Relaxed structures: Ag(001) on ZnO(10−10) (wurtzite structure)

The metal film is strained to fit the substrate, and the learned potential PET-MAD placed it. DFT then relaxed the substrate's upper half and the film's two nearest planes, with the rest of the film rigid.

The substrate's slab alone (36 O and 36 Zn atoms), relaxed in r2SCAN+rVV10:
72
Lattice="6.4503 0 0 0 15.5865 0 0 0 25.8778" pbc="T T F"
O 0 1.986 5.5
O 3.226 1.986 5.5
O 0 7.181 5.5
O 3.226 7.181 5.5
O 0 12.377 5.5
O 3.226 12.377 5.5
Zn 3.222 0.167 5.771
Zn 6.447 0.167 5.771
Zn 3.222 5.362 5.771
Zn 6.447 5.362 5.771
Zn 3.222 10.557 5.771
Zn 6.447 10.557 5.771
Zn 1.613 2.583 6.318
Zn 4.839 2.583 6.318
Zn 1.613 7.779 6.318
Zn 4.839 7.779 6.318
Zn 1.613 12.974 6.318
Zn 4.839 12.974 6.318
O 1.61 4.55 6.381
O 4.835 4.55 6.381
O 1.61 9.746 6.381
O 4.835 9.746 6.381
O 1.61 14.941 6.381
O 4.835 14.941 6.381
Zn 1.613 0.002 8.28
Zn 4.838 0.002 8.28
O 1.613 1.973 8.28
O 4.838 1.973 8.28
Zn 1.613 5.197 8.28
Zn 4.838 5.197 8.28
O 1.613 7.169 8.28
O 4.838 7.169 8.28
Zn 1.613 10.393 8.28
Zn 4.838 10.393 8.28
O 1.613 12.364 8.28
O 4.838 12.364 8.28
Zn 3.224 2.618 9.129
Zn 6.449 2.618 9.129
Zn 3.224 7.813 9.129
Zn 6.449 7.813 9.129
Zn 3.224 13.009 9.129
Zn 6.449 13.009 9.129
O -0.001 4.583 9.18
O 3.225 4.583 9.18
O -0.001 9.778 9.18
O 3.225 9.778 9.18
O -0.001 14.974 9.18
O 3.225 14.974 9.18
O 0 1.987 11.044
O 3.225 1.987 11.044
O 0 7.182 11.044
O 3.225 7.182 11.044
O 0 12.378 11.044
O 3.225 12.378 11.044
Zn -0.001 0.02 11.136
Zn 3.224 0.02 11.136
Zn -0.001 5.216 11.136
Zn 3.224 5.216 11.136
Zn -0.001 10.411 11.136
Zn 3.224 10.411 11.136
Zn 1.613 2.797 11.659
Zn 4.838 2.797 11.659
Zn 1.613 7.993 11.659
Zn 4.838 7.993 11.659
Zn 1.613 13.188 11.659
Zn 4.838 13.188 11.659
O 1.612 4.617 11.955
O 4.837 4.617 11.955
O 1.612 9.812 11.955
O 4.837 9.812 11.955
O 1.612 15.008 11.955
O 4.837 15.008 11.955

The strained film alone (48 Ag atoms), relaxed in r2SCAN+rVV10:
48
Lattice="6.4503 0 0 0 15.5865 0 0 0 25.8778" pbc="T T F"
Ag 4.309 0.933 14.34
Ag 0.547 2.232 14.34
Ag 3.234 3.531 14.34
Ag 5.922 4.83 14.34
Ag 2.159 6.129 14.34
Ag 4.847 7.428 14.34
Ag 1.084 8.726 14.34
Ag 3.772 10.025 14.34
Ag 0.009 11.324 14.34
Ag 2.697 12.623 14.34
Ag 5.384 13.922 14.34
Ag 1.622 15.221 14.34
Ag 6.191 0.284 16.328
Ag 2.429 1.583 16.328
Ag 5.116 2.882 16.328
Ag 1.354 4.181 16.328
Ag 4.041 5.48 16.328
Ag 0.279 6.779 16.328
Ag 2.966 8.077 16.328
Ag 5.654 9.376 16.328
Ag 1.891 10.675 16.328
Ag 4.579 11.974 16.328
Ag 0.816 13.273 16.328
Ag 3.504 14.572 16.328
Ag 4.313 0.936 18.354
Ag 0.55 2.235 18.354
Ag 3.238 3.534 18.354
Ag 5.925 4.833 18.354
Ag 2.163 6.132 18.354
Ag 4.85 7.431 18.354
Ag 1.088 8.73 18.354
Ag 3.775 10.028 18.354
Ag 0.013 11.327 18.354
Ag 2.7 12.626 18.354
Ag 5.388 13.925 18.354
Ag 1.625 15.224 18.354
Ag 6.194 0.287 20.392
Ag 2.431 1.586 20.392
Ag 5.119 2.885 20.392
Ag 1.356 4.184 20.392
Ag 4.044 5.482 20.392
Ag 0.281 6.781 20.392
Ag 2.969 8.08 20.392
Ag 5.657 9.379 20.392
Ag 1.894 10.678 20.392
Ag 4.582 11.977 20.392
Ag 0.819 13.276 20.392
Ag 3.507 14.575 20.392
